Relaxed surfaces of Ni9ZnO12H8F4 (P2/m)

Miller indices refer to the conventional cell with roughly a = 9.6 Å, b = 3.0 Å, c = 10.3 Å, beta = 101.0°. A slab's termination, or an adsorbate's site, needn't be the most stable one. Unless it was free, the lattice is the bulk crystal's, which may come from another functional.

A (10-1) slab (8 F, 16 H, 18 Ni, 24 O and 2 Zn atoms, net moment 12 μB), relaxed in r2SCAN+U:
68
Lattice="3.0493 0 0 0 12.6224 0 0 0 31.9017" pbc="T T F"
H 1.525 8.251 7.241
O 1.525 7.477 7.804
H 1.525 3.986 7.967
Ni 0 6.198 8.053
O 1.525 4.918 8.192
H 0 10.139 9.239
O 0 9.329 9.751
Ni 1.525 7.995 9.863
O 0 6.528 10.053
Ni 1.525 5.047 10.311
H 0 2.808 10.413
O 0 3.765 10.583
F 0 1 10.867
F 1.525 11.167 11.518
Ni 0 9.772 11.719
O 1.525 8.296 11.917
Zn 1.525 0.533 12.054
Ni 0 6.854 12.186
O 1.525 5.403 12.367
Ni 0 3.931 12.574
F 1.525 2.532 12.772
F 0 0.136 13.414
O 0 9.932 13.695
H 0 10.886 13.857
Ni 1.525 8.636 14.045
O 0 7.165 14.245
O 0 4.353 14.515
Ni 1.525 5.697 14.492
H 1.525 2.288 14.591
H 0 3.592 15.106
H 1.525 10.959 15.349
O 1.525 1.789 15.421
Ni 0 0.463 15.505
O 1.525 11.798 15.819
O 1.525 8.777 16.082
Ni 0 7.489 16.397
O 1.525 6.163 16.481
H 1.525 9.616 16.553
H 0 4.36 16.795
H 1.525 5.664 17.311
Ni 1.525 2.256 17.41
O 0 3.599 17.387
O 0 0.787 17.657
Ni 1.525 11.938 17.856
H 0 9.689 18.045
O 0 10.642 18.207
F 0 7.817 18.488
F 1.525 5.42 19.129
Ni 0 4.021 19.328
O 1.525 2.549 19.535
Ni 0 1.098 19.716
Zn 1.525 7.419 19.848
O 1.525 12.278 19.985
Ni 0 10.802 20.183
F 1.525 9.408 20.383
F 0 6.952 21.035
O 0 4.188 21.319
H 0 5.144 21.488
Ni 1.525 2.906 21.591
O 0 1.424 21.848
Ni 1.525 12.579 22.039
O 0 11.246 22.15
H 0 10.435 22.663
O 1.525 3.035 23.709
Ni 0 1.754 23.849
H 1.525 3.966 23.935
O 1.525 0.476 24.098
H 1.525 12.324 24.661

A (001) slab (8 F, 16 H, 18 Ni, 24 O and 2 Zn atoms, net moment 12 μB), relaxed in r2SCAN+U with the first 41 atoms held:
68
Lattice="3.0493 0 0 0 9.5669 0 0 0 34.4103" pbc="T T F"
O 0 6.171 11.249
Ni 1.525 2.555 11.368
Ni 0 0 11.837
Ni 1.525 7.012 12.306
O 0 3.396 12.425
H 0 4.33 12.66
O 1.525 1.048 12.869
O 0 8.074 13.339
Ni 0 2.072 13.908
O 1.525 5.685 13.877
H 1.525 4.722 13.955
Ni 1.525 9.117 14.386
Ni 0 6.564 14.87
F 1.525 3.09 14.952
O 0 0.6 15.232
O 1.525 7.569 15.731
H 0 1.019 16.101
F 0 5.072 16.402
H 1.525 7.7 16.684
Zn 1.525 3.803 16.874
H 1.525 9.472 17.064
F 0 2.533 17.346
H 0 6.586 17.647
O 1.525 0.036 18.017
O 0 7.005 18.516
F 1.525 4.515 18.796
Ni 0 1.041 18.877
Ni 1.525 8.055 19.362
H 1.525 2.883 19.793
Ni 0 5.533 19.84
O 1.525 1.92 19.871
O 0 9.098 20.408
O 1.525 6.557 20.878
H 0 3.275 21.088
O 0 4.209 21.323
Ni 1.525 0.593 21.442
Ni 0 7.605 21.911
Ni 1.525 5.05 22.38
O 0 1.434 22.499
H 0 2.368 22.734
O 1.525 8.653 22.944
H 1.525 1.682 7.001
H 0 8.661 7.53
O 1.525 1.985 7.909
O 0 8.975 8.436
Ni 0 2.922 8.834
F 1.525 6.446 8.84
Ni 1.525 0.419 9.301
H 1.525 4.849 9.54
O 1.525 3.881 9.708
Ni 0 7.445 9.737
O 0 1.509 10.326
O 1.525 8.548 10.809
H 0 5.247 10.981
O 0 6.117 23.415
Ni 0 0.095 23.964
H 1.525 2.796 24.022
O 1.525 3.76 23.987
Ni 1.525 7.164 24.472
F 1.525 1.149 24.939
Ni 0 4.638 24.996
O 0 8.219 25.31
O 1.525 5.653 25.83
H 0 8.544 26.217
F 0 3.153 26.553
Zn 1.525 1.823 26.793
H 1.525 5.878 26.761
F 0 0.791 27.481

A (211) slab (20 F, 40 H, 45 Ni, 60 O and 5 Zn atoms, net moment 30 μB), relaxed in r2SCAN+U:
170
Lattice="10.7067 0 0 0.0161 11.3455 0 0 0 25.6804" pbc="T T F"
H 6.506 8.788 6.312
O 5.424 5.979 6.769
H 6.341 5.769 6.962
F 5.41 3.019 7.151
O 6.146 8.839 7.201
F 6.741 0.406 7.34
H 4.081 1.467 7.396
Ni 4.177 4.671 7.414
O 2.53 3.626 7.463
Ni 4.599 7.584 7.536
Ni 5.169 10.482 7.637
H 1.021 1.87 7.819
O 10.272 4.191 7.835
O 3.917 0.67 7.921
O 2.936 6.374 7.853
O 3.442 9.274 7.943
Zn 6.937 2.209 8.037
H 10.012 3.289 8.048
Ni 1.316 5.113 8.03
H 2.609 2.906 8.096
Ni 1.8 8.025 8.204
Ni 2.268 10.885 8.205
H 7.352 7.631 8.302
H 7.837 10.334 8.339
O 0.986 1.108 8.41
O 0.134 6.819 8.405
Ni 9.133 5.56 8.506
O 0.612 9.716 8.473
Ni 10.077 0.033 8.701
F 7.438 4.164 8.667
Ni 9.712 8.457 8.682
F 8.785 1.714 8.822
O 8.092 7.235 8.795
O 8.612 10.133 8.884
F 4.566 4.623 9.444
O 4.859 7.52 9.534
O 5.362 10.536 9.616
F 5.968 2.097 9.805
H 3.308 3.237 9.895
Ni 3.338 6.282 9.856
H 5.652 7.145 9.935
Ni 4.27 0.86 9.955
O 1.687 5.157 10.025
Ni 3.836 9.215 9.976
H 6.258 10.494 9.966
H 0.024 3.56 10.193
O 2.12 7.975 10.244
Zn 6.278 4.057 10.339
O 2.589 10.95 10.255
O 3.065 2.422 10.355
Ni 0.429 6.693 10.448
Ni 1.361 1.304 10.471
O 9.373 5.615 10.486
Ni 0.913 9.677 10.518
H 1.705 4.364 10.571
O 10.371 0.049 10.736
O 9.916 8.438 10.743
H 6.885 0.862 10.85
O 0.08 2.83 10.823
H 9.091 4.782 10.89
Ni 8.188 7.186 10.881
H 6.271 8.937 10.897
Ni 9.149 1.73 10.992
Ni 8.692 10.12 10.969
F 6.502 5.918 11.122
O 7.646 0.487 11.312
F 7.941 3.413 11.34
O 7.138 8.838 11.301
F 3.677 6.274 11.919
O 4.451 0.858 11.976
O 3.975 9.19 11.993
F 5.129 3.793 12.08
H 2.438 4.907 12.343
Ni 2.451 7.951 12.283
Ni 2.932 10.905 12.342
H 5.32 0.782 12.383
Ni 3.41 2.534 12.355
O 0.806 6.837 12.441
H 4.707 8.805 12.494
O 1.681 1.257 12.595
O 1.225 9.645 12.599
H 9.886 5.271 12.651
Ni 0 0 12.84
Ni 0.479 2.976 12.843
O 2.2 4.084 12.79
Zn 5.361 5.673 12.84
Ni 10.244 8.369 12.837
O 8.523 7.261 12.891
H 0.837 6.075 13.03
O 9.498 1.701 13.082
O 9.042 10.088 13.085
H 6.016 2.54 13.186
O 9.917 4.508 13.24
Ni 7.791 0.441 13.338
H 8.285 6.438 13.337
Ni 7.313 8.811 13.325
H 5.403 10.564 13.298
Ni 8.272 3.394 13.397
F 5.594 7.553 13.6
O 6.747 2.156 13.687
O 6.271 10.488 13.704
F 7.046 5.072 13.761
F 2.782 7.932 14.341
O 3.584 2.508 14.379
O 3.077 10.859 14.369
F 4.221 5.428 14.559
Ni 2.031 1.226 14.711
Ni 1.574 9.615 14.689
H 4.452 2.408 14.784
Ni 2.535 4.16 14.799
H 1.632 6.564 14.79
H 3.838 10.484 14.831
O 0.807 2.908 14.938
O 10.643 8.515 14.858
O 0.352 11.297 14.944
H 9.018 6.982 15.11
Ni 9.809 1.668 15.162
Ni 10.294 4.653 15.232
O 1.35 5.731 15.195
Ni 9.362 10.041 15.21
Zn 4.445 7.289 15.341
O 7.658 8.923 15.326
O 8.134 0.396 15.425
O 8.603 3.37 15.436
H 10.699 7.786 15.487
H 4.465 0.852 15.715
Ni 6.887 2.13 15.704
H 5.071 4.2 15.745
O 9.036 6.188 15.655
Ni 6.453 10.485 15.725
Ni 7.385 5.064 15.824
H 7.415 8.109 15.786
F 4.755 9.248 15.876
O 5.36 0.809 16.065
O 5.864 3.825 16.146
F 6.156 6.722 16.237
O 2.111 1.213 16.796
O 2.63 4.111 16.885
F 1.938 9.631 16.859
Ni 1.011 2.889 16.998
F 3.284 7.181 17.014
Ni 0.646 11.313 16.98
O 10.111 1.629 17.207
Ni 1.59 5.785 17.175
H 2.885 1.011 17.341
O 10.589 4.527 17.276
O 9.737 10.238 17.271
H 3.37 3.714 17.378
Ni 8.455 0.46 17.476
Ni 8.922 3.321 17.476
H 0.711 8.057 17.632
H 8.114 8.439 17.585
Zn 3.786 9.136 17.643
O 7.281 2.072 17.737
Ni 9.407 6.233 17.651
O 7.787 4.972 17.827
O 0.451 7.155 17.846
O 6.806 10.676 17.76
H 9.702 9.476 17.861
Ni 5.554 0.863 18.044
Ni 6.124 3.761 18.145
O 8.192 7.719 18.217
Ni 6.546 6.674 18.267
H 6.641 9.878 18.285
F 3.982 10.939 18.341
O 4.577 2.507 18.479
F 5.313 8.327 18.529
H 4.382 5.577 18.718
O 5.299 5.366 18.911
H 4.217 2.558 19.368

A (101) slab (8 F, 16 H, 18 Ni, 24 O and 2 Zn atoms, net moment 12 μB), relaxed in r2SCAN+U:
68
Lattice="3.0493 0 0 0 15.3101 0 0 0 29.0324" pbc="T T F"
F 1.525 14.994 7.036
H 0 2.12 7.452
H 0 12.67 7.788
Ni 0 15.093 8.29
O 0 1.795 8.354
O 0 13.103 8.644
H 1.525 4.486 8.791
H 1.525 10.555 9.432
Ni 1.525 1.997 9.645
O 1.525 4.065 9.651
O 1.525 15.205 9.873
Ni 1.525 13.104 9.95
O 1.525 11.05 10.252
F 0 6.482 10.8
Ni 0 4.256 10.941
O 0 2.137 11.152
Ni 0 0.004 11.258
O 0 13.173 11.462
Zn 1.525 7.535 11.555
Ni 0 11.054 11.556
F 0 8.854 11.686
O 1.525 4.288 12.278
Ni 1.525 2.244 12.594
O 1.525 0.104 12.767
H 1.525 4.992 12.938
O 1.525 11.208 12.883
Ni 1.525 13.283 12.897
F 1.525 6.892 13.387
H 1.525 10.716 13.71
H 0 9.304 13.869
O 0 2.184 13.964
Ni 0 0.201 14.161
H 0 4.497 14.261
O 0 13.52 14.252
H 0 2.708 14.771
O 0 8.994 14.781
Ni 0 7.003 14.872
O 0 5.021 15.069
H 0 13.21 15.163
H 1.525 11.798 15.323
F 1.525 0.312 15.646
H 1.525 2.212 16.095
Ni 1.525 9.231 16.135
O 1.525 11.306 16.149
O 1.525 7.1 16.266
Ni 1.525 4.96 16.438
O 1.525 2.916 16.754
F 0 13.66 17.347
Ni 0 11.46 17.476
Zn 1.525 14.979 17.477
O 0 9.342 17.57
Ni 0 7.2 17.774
O 0 5.067 17.88
Ni 0 2.948 18.092
F 0 0.722 18.233
O 1.525 11.465 18.78
Ni 1.525 9.41 19.082
O 1.525 7.309 19.159
O 1.525 3.139 19.382
Ni 1.525 5.207 19.388
H 1.525 11.959 19.601
H 1.525 2.718 20.242
O 0 9.411 20.388
O 0 5.409 20.678
Ni 0 7.421 20.742
H 0 9.844 21.244
H 0 5.084 21.581
F 1.525 7.521 21.996

A (112) slab (20 F, 40 H, 45 Ni, 60 O and 5 Zn atoms, net moment 30 μB), relaxed in r2SCAN+U:
170
Lattice="10.0412 0 0 -0.0172 11.9385 0 0 0 26.4377" pbc="T T F"
H 5.542 0.032 6.401
H 5.726 3.085 6.643
O 4.793 3.053 6.856
F 5.147 9.043 7.109
O 5.077 0.053 7.24
F 5.255 5.993 7.253
H 2.207 8.442 7.389
Ni 3.798 1.553 7.627
Ni 3.836 4.553 7.588
Ni 3.838 10.508 7.603
O 2.374 5.817 7.772
O 2.353 9.217 7.942
O 2.399 0.068 8.071
O 2.398 3.003 8.096
H 9.357 8.579 8.063
Zn 5.695 7.584 8.222
Ni 1.022 4.51 8.414
O 9.493 5.742 8.358
H 2.687 6.456 8.421
Ni 0.973 10.627 8.419
Ni 1.021 1.569 8.507
H 6.181 0.089 8.732
H 9.577 6.633 8.703
O 9.538 9.27 8.703
O 9.621 0.1 8.84
O 9.635 3.025 8.872
Ni 8.153 10.585 9.146
Ni 8.261 1.591 9.196
H 6.039 3.215 9.166
Ni 8.211 4.579 9.163
O 6.902 0.111 9.4
F 6.721 9.019 9.388
O 6.933 3.114 9.517
F 6.751 6.181 9.518
F 4.208 7.361 9.548
O 4.221 1.504 9.605
F 4.363 4.457 9.583
O 4.173 10.344 9.56
H 5.12 10.178 9.659
H 5.143 1.428 9.872
H 1.18 6.77 9.9
Ni 2.841 8.878 9.932
Ni 2.956 2.989 10.06
Ni 2.95 11.919 10.061
O 1.527 4.361 10.374
O 1.405 7.547 10.422
O 1.441 10.415 10.423
O 1.516 1.48 10.506
H 8.178 6.987 10.56
Zn 5.09 5.947 10.709
Ni 10.018 8.943 10.736
Ni 0.052 0.009 10.853
Ni 0.083 3.024 10.879
H 1.956 5.041 10.909
O 8.61 4.403 11.112
O 8.58 10.464 11.147
O 8.632 1.507 11.233
O 8.555 7.625 11.181
Ni 7.159 0.046 11.537
Ni 7.139 8.97 11.489
Ni 7.187 3.052 11.582
H 8.69 5.204 11.639
H 5.004 10.445 11.562
H 4.99 1.74 11.821
F 3.371 5.806 11.921
F 5.717 7.488 11.894
O 3.208 8.785 11.928
O 5.888 10.454 11.947
F 5.785 4.567 12.029
O 5.912 1.57 12.052
F 3.415 2.893 12.09
H 4.139 8.556 12.059
O 3.238 11.864 12.07
H 0.387 5.206 12.334
Ni 1.922 7.312 12.379
Ni 1.993 1.406 12.515
Ni 1.964 10.334 12.47
H 4.11 11.874 12.48
O 0.577 2.768 12.826
O 0.477 8.87 12.817
O 0.504 5.982 12.892
O 0.521 11.851 12.893
H 7.192 5.382 13.046
Ni 9.067 7.373 13.144
Zn 4.086 4.41 13.219
Ni 9.098 10.38 13.219
Ni 9.146 1.447 13.294
H 0.98 3.438 13.391
O 7.668 2.839 13.546
O 7.634 8.908 13.545
O 7.595 6.053 13.612
O 7.678 11.889 13.621
Ni 6.179 7.415 13.923
H 4.045 8.885 13.958
Ni 6.191 10.425 13.968
Ni 6.25 1.509 14.058
H 7.785 3.615 14.103
F 4.757 5.927 14.348
H 4.033 0.264 14.379
F 2.387 4.253 14.409
O 2.26 7.25 14.386
O 4.917 8.895 14.368
O 4.963 0.035 14.51
F 2.455 1.332 14.544
F 4.8 3.015 14.517
O 2.266 10.305 14.491
H 3.182 7.081 14.617
H 9.523 3.616 14.799
Ni 0.985 5.769 14.855
Ni 1.013 8.774 14.9
H 3.151 10.314 14.875
Ni 1.016 11.789 14.949
O 9.581 7.313 15.205
O 9.658 1.195 15.257
O 9.604 4.417 15.326
O 9.616 10.295 15.291
H 6.216 3.779 15.529
Ni 8.089 5.796 15.558
Ni 8.12 8.811 15.584
Zn 3.082 2.874 15.728
Ni 8.178 11.816 15.702
H 10.035 1.834 15.878
O 6.656 7.34 15.931
O 6.767 1.274 16.016
O 6.714 10.344 16.015
O 6.645 4.46 16.064
Ni 5.216 5.831 16.378
Ni 5.205 8.84 16.377
H 6.992 2.051 16.537
Ni 5.314 11.881 16.506
H 3.029 7.393 16.566
O 3.951 7.317 16.832
H 3.035 10.581 16.779
F 3.964 1.459 16.89
F 1.421 2.64 16.92
F 3.809 4.364 16.854
O 1.239 5.707 16.92
O 3.982 10.415 16.878
O 1.27 8.709 17.038
F 1.434 11.74 17.05
Ni 9.952 7.229 17.241
Ni 10.003 4.242 17.275
H 2.133 5.606 17.271
Ni 0.001 10.174 17.292
O 8.578 5.796 17.566
O 8.592 8.721 17.598
H 8.636 2.188 17.735
H 1.991 8.732 17.706
O 8.658 11.489 17.734
Ni 7.151 7.251 17.93
H 5.485 2.364 18.017
Ni 7.15 4.311 18.024
Ni 7.182 10.132 18.019
O 8.72 3.079 18.08
Zn 2.477 1.236 18.216
O 5.774 5.818 18.342
H 8.856 0.242 18.375
O 5.773 8.752 18.367
O 5.802 11.542 18.496
O 5.798 3.004 18.666
Ni 4.336 4.267 18.85
Ni 4.374 7.268 18.81
Ni 4.317 10.251 18.835
H 5.965 0.378 19.048
F 2.917 2.828 19.185
O 3.095 8.768 19.198
F 3.008 11.716 19.328
O 3.379 5.767 19.582
H 2.446 5.735 19.795
H 2.63 8.789 20.037

A (100) slab (8 F, 16 H, 18 Ni, 24 O and 2 Zn atoms, net moment 12 μB), relaxed in r2SCAN+U with the first 42 atoms held:
68
Lattice="3.0493 0 0 0 10.2633 0 0 0 33.6299" pbc="T T F"
Ni 0 0 11.398
Ni 1.525 2.588 11.352
Ni 1.525 7.675 11.444
H 1.525 5.114 12.304
O 0 1.76 12.576
O 1.525 4.204 12.615
O 0 7.046 12.635
O 1.525 9.45 12.623
H 0 6.273 13.213
Ni 1.525 0.948 13.816
Ni 0 3.552 13.765
Ni 0 8.627 13.828
O 0 0.072 14.843
O 1.525 2.744 14.818
F 0 5.34 14.937
F 1.525 7.796 15.026
H 1.525 3.005 15.749
H 0 0.02 15.806
Zn 1.525 6.046 16.093
H 0 1.809 16.381
H 1.525 9.087 16.437
F 1.525 4.296 17.16
F 0 6.752 17.249
O 0 1.756 17.343
O 1.525 9.348 17.368
Ni 1.525 0.88 18.37
Ni 0 3.466 18.358
Ni 0 8.541 18.421
H 0 5.82 18.973
O 0 0.068 19.61
O 1.525 2.642 19.563
O 0 5.047 19.551
O 1.525 7.888 19.571
H 1.525 6.978 19.882
Ni 1.525 4.417 20.742
Ni 0 1.829 20.788
Ni 1.525 9.504 20.834
H 1.525 6.943 21.694
O 1.525 1.016 22.014
O 0 3.589 21.967
O 1.525 6.033 22.005
O 0 8.874 22.026
H 0 0.067 7.011
H 1.525 7.613 7.003
F 1.525 2.387 7.878
O 1.525 7.52 7.956
O 0 10.146 7.951
Ni 0 1.657 8.926
Ni 0 6.812 9.034
Ni 1.525 9.356 8.988
H 0 3.983 9.588
O 1.525 6.054 10.098
O 1.525 0.781 10.212
O 0 3.233 10.187
O 0 8.474 10.219
H 1.525 5.147 10.425
H 0 8.092 22.591
Ni 0 0.21 23.218
Ni 1.525 2.78 23.198
Ni 0 5.376 23.165
O 0 1.922 24.23
O 1.525 4.558 24.209
F 0 7.145 24.286
F 1.525 9.691 24.42
H 0 1.823 25.184
H 1.525 4.522 25.166
Zn 1.525 8.006 25.412
F 0 8.124 26.597

A (311) slab (20 F, 40 H, 45 Ni, 60 O and 5 Zn atoms, net moment 30 μB), relaxed in r2SCAN+U with the first 59 atoms held:
170
Lattice="10.7067 0 0 -0.8523 13.2093 0 0 0 25.1172" pbc="T T F"
O 0.815 6.634 10.811
O 7.622 0.235 11.037
Ni -0.459 8.216 10.95
O 9.035 9.963 10.953
Ni 7.808 11.696 10.963
H 2.446 4.723 11.146
H 5.386 10.513 11.121
F 5.119 3.585 11.151
O 8.526 7.144 11.291
Ni 7.318 8.759 11.427
O 4.464 0.679 11.515
H 9.857 5.193 11.541
Zn 5.361 5.577 11.52
H 0.865 5.96 11.498
O 6.258 10.474 11.524
Ni 3.404 2.394 11.613
O 2.197 4.009 11.748
H 5.337 0.641 11.918
H 8.276 6.431 11.893
F 5.604 7.568 11.888
O 3.101 10.918 12.002
O 1.687 1.19 12.086
Ni 0.475 2.937 12.089
Ni 2.063 12.667 12.076
O 9.908 4.52 12.228
F 2.815 8.041 12.493
Ni 1.585 9.754 12.521
O 0.361 11.473 12.546
Ni 0 0 12.559
O 9.493 1.736 12.571
H 6.013 2.547 12.552
Ni 8.269 3.455 12.596
F 7.039 5.169 12.624
H 3.842 10.662 12.565
O -0.053 8.69 12.889
Ni 7.791 0.542 13.041
Ni 9.379 10.272 13.028
O 8.167 12.019 13.031
O 6.754 2.291 13.115
F 4.25 5.641 13.229
H 1.578 6.779 13.224
H 4.518 12.569 13.199
O 7.658 9.2 13.369
Ni 6.45 10.815 13.505
O 3.596 2.735 13.593
H 8.989 7.249 13.619
Zn 4.493 7.633 13.598
H -0.003 8.016 13.576
O 5.39 12.53 13.602
Ni 2.536 4.45 13.691
O 1.328 6.065 13.826
H 4.468 2.696 13.996
H 7.408 8.486 13.971
F 4.736 9.624 13.966
O 2.232 12.974 14.08
Ni 2.047 1.514 14.154
O 0.819 3.246 14.164
Ni 10.313 4.993 14.167
O 9.039 6.575 14.306
H 5.618 9.573 6.506
H 3.812 0.487 6.88
F 5.761 12.775 6.885
H 0.921 1.039 7.402
O 5.251 9.795 7.366
O 4.541 6.86 7.495
Ni 4.232 11.454 7.494
O 2.986 13.003 7.543
F 7.086 3.063 7.603
Zn 7.093 1.184 7.683
H 5.463 6.681 7.691
Ni 3.719 8.576 7.941
O 0.953 0.315 8.031
O 2.548 10.308 8.019
Ni 1.349 11.931 8.051
H 6.91 11.278 8.325
F 8.868 0.951 8.428
Ni 3.293 5.698 8.398
F 4.46 4.027 8.455
O 2.056 7.446 8.473
Ni 0.902 9.113 8.521
O -0.295 10.829 8.504
Ni 9.208 12.493 8.511
O 1.64 4.679 8.586
O 9.37 5.306 8.845
H 6.438 8.7 8.815
Ni 0.418 6.225 8.869
O 9.939 7.97 8.938
O 7.693 11.307 8.889
H 3.261 2.653 9.043
Ni 8.805 9.623 8.957
H 9.115 4.429 9.147
F 5.895 1.46 9.224
Zn 6.171 3.588 9.326
H 1.707 4.056 9.316
H 0.056 3.119 9.435
Ni 8.236 6.742 9.351
O 7.2 8.446 9.357
O 4.471 11.849 9.425
Ni 4.219 0.336 9.536
O 3.035 1.943 9.665
F 6.535 5.535 9.799
H 5.359 11.84 9.795
O 3.994 8.865 9.914
Ni 1.338 0.886 10.003
Ni 2.953 10.601 10.03
O 1.696 12.355 10.034
O 0.071 2.458 10.135
F 3.685 6.005 10.422
H 4.783 8.577 10.389
H 6.846 0.521 10.537
Ni 9.126 1.429 10.508
F 7.88 3.097 10.483
Ni 2.469 7.703 10.464
O 1.244 9.435 10.518
Ni 0.027 11.154 10.531
O 9.488 12.891 10.5
O 0.334 0.343 14.597
Ni 9.829 2.05 14.595
O 8.608 3.778 14.602
Ni 7.386 5.507 14.646
H 5.078 4.625 14.711
F 6.156 7.205 14.702
F 1.957 10.087 14.667
Ni 0.722 11.8 14.665
H 2.931 12.673 14.684
O 9.76 10.753 14.979
O 8.126 0.856 15.095
Ni 6.907 2.599 15.076
Ni 8.503 12.329 15.113
O 5.86 4.337 15.197
F 3.305 7.738 15.324
H 4.468 1.366 15.383
O 6.8 11.265 15.463
Ni 5.558 12.829 15.61
O 5.366 1.361 15.732
Zn 3.717 9.765 15.667
H 9.794 10.129 15.712
O 2.65 4.786 15.763
Ni 1.614 6.494 15.756
H 0.701 8.778 15.801
H 8.148 9.177 15.806
F 3.938 11.663 15.994
H 6.606 10.564 16.101
O 2.16 1.92 16.219
Ni 1.047 3.589 16.159
O -0.081 5.258 16.181
Ni 9.428 7.005 16.239
O 0.473 7.947 16.233
H 3.42 4.544 16.296
O 8.178 8.538 16.525
Ni 0.684 0.656 16.598
O 10.153 2.384 16.617
Ni 8.977 4.111 16.59
O 7.795 5.778 16.642
F 0.931 12.251 16.611
H 2.972 1.984 16.734
Ni 6.522 7.534 16.712
F 5.261 9.162 16.725
Ni 8.525 1.271 17.061
O 7.34 2.934 17.093
O 8.886 12.89 17.081
Ni 6.148 4.668 17.153
H 4.366 6.523 17.307
O 6.834 0.247 17.611
Ni 5.744 1.865 17.598
O 5.269 6.353 17.588
H 8.929 12.16 17.703
O 4.622 3.41 17.79
H 5.963 12.778 18.288
H 4.318 3.659 18.667

A (310) slab (20 F, 40 H, 45 Ni, 60 O and 5 Zn atoms, net moment 30 μB), relaxed in r2SCAN+U with the first 70 atoms held:
170
Lattice="10.2633 0 0 1.8288 13.1098 0 0 0 26.6049" pbc="T T F"
Ni 0 0 11.118
Zn 6.046 6.555 11.118
O 1.756 8.514 11.338
O 4.204 1.936 11.361
O 9.45 1.942 11.355
H 3.005 6.308 11.358
F 6.752 8.447 11.403
H 5.114 1.713 11.578
Ni 8.627 3.868 11.607
Ni 3.552 3.824 11.65
Ni 11.144 10.314 11.714
F 7.796 5.79 11.863
O 10.332 12.266 11.941
H 6.273 3.428 12.036
O 2.744 5.642 12.008
H 1.809 7.825 12.01
O 5.047 12.223 11.982
Ni 2.588 1.031 12.242
Ni 7.675 1.097 12.178
O 7.046 3.014 12.439
H 10.283 7.413 12.411
O 9.348 9.596 12.413
H 5.82 11.809 12.385
O 1.76 2.972 12.48
F 4.296 9.447 12.558
Ni 0.948 4.924 12.707
H 5.149 0.415 12.843
Ni 3.466 11.369 12.814
Ni 8.541 11.414 12.77
F 5.34 6.791 13.017
O 0.813 0.186 13.066
O 6.059 0.192 13.06
O 10.336 6.724 13.082
H 9.087 8.929 13.062
Ni 10.263 2.128 13.302
Zn 6.046 8.683 13.302
O 4.204 4.063 13.545
O 9.45 4.07 13.539
H 3.005 8.436 13.543
O 1.756 10.642 13.523
F 6.752 10.575 13.588
H 5.114 3.841 13.762
Ni 3.552 5.951 13.835
Ni 8.627 5.996 13.791
Ni 11.144 12.441 13.898
F 7.796 7.918 14.047
O 8.503 1.284 14.125
O 3.218 1.241 14.166
H 6.273 5.556 14.22
O 2.744 7.769 14.192
H 1.809 9.953 14.194
Ni 2.588 3.159 14.427
Ni 7.675 3.225 14.363
H 3.991 0.827 14.569
O 7.046 5.142 14.623
H 10.283 9.541 14.595
O 9.348 11.724 14.597
O 1.76 5.1 14.664
F 4.296 11.575 14.742
Ni 11.212 7.052 14.891
Ni 1.637 0.387 14.998
Ni 6.712 0.432 14.954
H 5.149 2.543 15.027
O 0.813 2.314 15.25
O 6.059 2.32 15.244
F 5.34 8.918 15.201
H 9.087 11.057 15.246
O 10.336 8.851 15.267
Ni 10.263 4.256 15.487
Zn 6.046 10.81 15.487
H 6.323 10.506 6.388
O 5.464 10.865 6.611
H 2.625 1.966 6.906
Ni 5.136 12.565 7.333
O 4.775 8.022 7.428
O 2.631 1.284 7.581
H 5.666 7.699 7.592
Ni 4.283 9.867 7.876
H 10.322 3.138 8.052
O 3.504 11.847 8.232
F 4.273 5.23 8.326
Ni 0.913 0.593 8.461
Ni 3.475 7.116 8.509
O 10.315 2.402 8.668
F 5.325 2.542 8.721
O 2.615 9.114 8.791
O 1.704 6.481 9.003
H 2.952 4.172 9.144
Zn 5.889 4.364 9.082
Ni 1.838 10.989 9.052
O 6.01 12.924 9.077
H 6.937 12.712 9.219
O 11.289 12.929 9.236
F 6.705 6.144 9.289
Ni 3.569 1.724 9.429
Ni 8.654 1.737 9.488
Ni 11.169 8.237 9.501
F 7.756 3.576 9.636
H 1.734 5.813 9.695
H 8.754 6.925 9.716
O 9.272 7.736 9.729
O 5.057 10.101 9.738
H 6.3 1.316 9.771
O 2.733 3.5 9.81
O 10.371 10.211 9.822
Ni 9.614 12.063 10.031
H 5.837 9.635 10.062
Ni 4.429 12.004 10.083
O 7.046 0.843 10.175
O 1.774 0.857 10.302
H 10.239 5.298 10.252
F 4.279 7.335 10.401
Ni 0.959 2.806 10.507
Ni 3.482 9.247 10.642
Ni 8.624 9.291 10.579
H 7.021 11.367 10.582
O 7.936 11.151 10.788
O 10.334 4.584 10.892
O 2.66 11.185 10.919
F 5.321 4.627 11.005
F 6.771 12.739 15.6
O 9.432 6.18 15.686
O 12.021 12.781 15.713
O 4.156 6.215 15.817
H 5.072 5.998 16.023
Ni 3.468 8.074 16.026
Ni 8.61 8.118 15.963
Ni 9.304 1.45 16.098
F 7.813 10.031 16.204
O 8.489 3.399 16.303
O 3.217 3.413 16.43
H 1.854 12.067 16.352
Ni 7.663 5.361 16.521
H 6.255 7.731 16.543
Ni 2.478 5.302 16.574
O 7.53 0.755 16.795
H 3.963 2.939 16.834
O 1.721 7.155 16.783
O 7.035 7.264 16.867
O 2.82 9.629 16.876
H 3.338 10.44 16.889
H 10.358 11.552 16.91
F 2.507 0.679 16.969
Ni 1.609 2.519 17.117
Ni 11.187 9.129 17.104
Ni 6.694 2.531 17.175
F 5.388 11.221 17.316
O 0.804 4.436 17.369
H 5.155 4.654 17.386
H 7.311 0.084 17.461
O 6.082 4.442 17.528
Zn 6.203 13.001 17.522
Ni 10.254 6.377 17.553
O 10.388 10.884 17.601
O 9.477 8.251 17.814
F 4.938 1.714 17.884
O 10.212 1.853 17.937
Ni 9.351 3.663 18.144
Ni 8.617 10.25 18.096
F 7.819 12.136 18.279
O 8.588 5.519 18.373
H 10.204 1.118 18.553
Ni 7.809 7.499 18.729
O 7.632 2.971 19.024
H 6.426 9.666 19.013
O 7.317 9.343 19.177
Ni 6.956 4.8 19.272
H 7.638 2.29 19.699
O 6.628 6.5 19.994
H 5.769 6.86 20.217
